Relaxed crystal structures

Ca5Pt2 (C2/c), relaxed in r2SCAN:
{"group": "C2/c", "cell": {"a": 16.142, "b": 6.672, "c": 7.614, "beta": 97.49}, "sites": [["Ca", "8f", 0.0891, 0.1065, 0.4173], ["Ca", "8f", 0.2169, 0.578, 0.3223], ["Ca", "4e", 0, 0.5713, 0.25], ["Pt", "8f", 0.111, 0.2858, 0.0838]]}

Ca3Pt (P63/mmc), relaxed in r2SCAN:
{"group": "P6_3/mmc", "cell": {"a": 5.377, "c": 9.054}, "sites": [["Pt", "2c", "1/3", "2/3", 0.25], ["Ca", "2b", 0, 0, 0.25], ["Ca", "4f", "1/3", "2/3", 0.5647]]}

Ca7Pt3 (P63mc), relaxed in r2SCAN:
{"group": "P6_3mc", "cell": {"a": 10.082, "c": 6.498}, "sites": [["Ca", "2b", "1/3", "2/3", 0.03], ["Ca", "6c", 0.1256, 0.8744, 0.2566], ["Ca", "6c", 0.5397, 0.4603, 0.0663], ["Pt", "6c", 0.8122, 0.1878, 0.3307]]}

Ca7Pt3 (P63mc), relaxed in LDA:
{"group": "P6_3mc", "cell": {"a": 9.862, "c": 6.216}, "sites": [["Ca", "2b", "1/3", "2/3", 0.03], ["Ca", "6c", 0.1259, 0.8741, 0.2645], ["Ca", "6c", 0.5393, 0.4607, 0.0591], ["Pt", "6c", 0.8122, 0.1878, 0.3255]]}

Ca5Pt2 (R-3m), relaxed in r2SCAN:
{"group": "R-3m", "cell": {"a": 4.092, "c": 49.347}, "sites": [["Ca", "3a", 0, 0, 0], ["Ca", "6c", 0, 0, 0.2655], ["Ca", "6c", 0, 0, 0.1312], ["Pt", "6c", 0, 0, 0.433]]}

Ca2Pt (Fm-3m), relaxed in r2SCAN:
{"group": "Fm-3m", "cell": {"a": 6.937}, "sites": [["Ca", "8c", 0.25, 0.25, 0.25], ["Pt", "4a", 0, 0, 0]]}

Ca16Pt7 (Fm-3m), relaxed in r2SCAN:
{"group": "Fm-3m", "cell": {"a": 13.95}, "sites": [["Ca", "32f", 0.1299, 0.1299, 0.1299], ["Ca", "32f", 0.3766, 0.3766, 0.3766], ["Pt", "4b", 0.5, 0.5, 0.5], ["Pt", "24d", 0, 0.25, 0.25]]}

Ca4Pt (P4/nbm), relaxed in r2SCAN:
{"group": "P4/nbm", "origin": 1, "cell": {"a": 7.063, "c": 6.741}, "sites": [["Pt", "2a", 0, 0, 0], ["Ca", "8m", 0.1848, 0.6848, 0.2357]]}

Ca4Pt (I4/mmm), relaxed in r2SCAN:
{"group": "I4/mmm", "cell": {"a": 5.655, "c": 11.392}, "sites": [["Pt", "2a", 0, 0, 0], ["Ca", "4c", 0, 0.5, 0], ["Ca", "4e", 0, 0, 0.2455]]}

Ca8Pt (Fm-3m), relaxed in r2SCAN:
{"group": "Fm-3m", "cell": {"a": 11.248}, "sites": [["Pt", "4a", 0, 0, 0], ["Ca", "24e", 0.2491, 0, 0], ["Ca", "8c", 0.25, 0.25, 0.25]]}
